Relaxed structures: Fm-3m Pd(111) on P212121 BaGeO3(001)

4 cells of Pd(111) on 1 of BaGeO3(001), with [1-21] along [100]; the film is strained by +3.4% and −3.8% in the plane and +0.5% along its normal. The learned potential PET-MAD placed the film on the substrate, for up to three pairs of terminations. DFT then relaxed up to 6 Å on each side of the interface, with the rest of the substrate held and the rest of the film rigid, and the same atoms of each slab alone.

The strained slab of Fm-3m Pd(111) alone (Pd24), relaxed in r2SCAN+rVV10:
24
Lattice="4.5937 0 0 0 5.7 0 0 0 25.6" pbc="T T F"
Pd 3.336 0.669 7.199
Pd 1.038 2.094 7.205
Pd 3.335 3.519 7.204
Pd 1.038 4.944 7.206
Pd 0.418 0.665 9.464
Pd 2.716 2.09 9.458
Pd 0.418 3.515 9.463
Pd 2.716 4.941 9.46
Pd 2.075 0.662 11.687
Pd 4.372 2.087 11.69
Pd 2.075 3.511 11.688
Pd 4.371 4.936 11.69
Pd 3.716 0.66 13.918
Pd 1.419 2.085 13.918
Pd 3.716 3.51 13.918
Pd 1.419 4.935 13.918
Pd 0.781 0.661 16.145
Pd 3.078 2.086 16.145
Pd 0.781 3.511 16.145
Pd 3.078 4.936 16.145
Pd 2.457 0.661 18.401
Pd 0.16 2.086 18.401
Pd 2.457 3.511 18.401
Pd 0.16 4.936 18.401
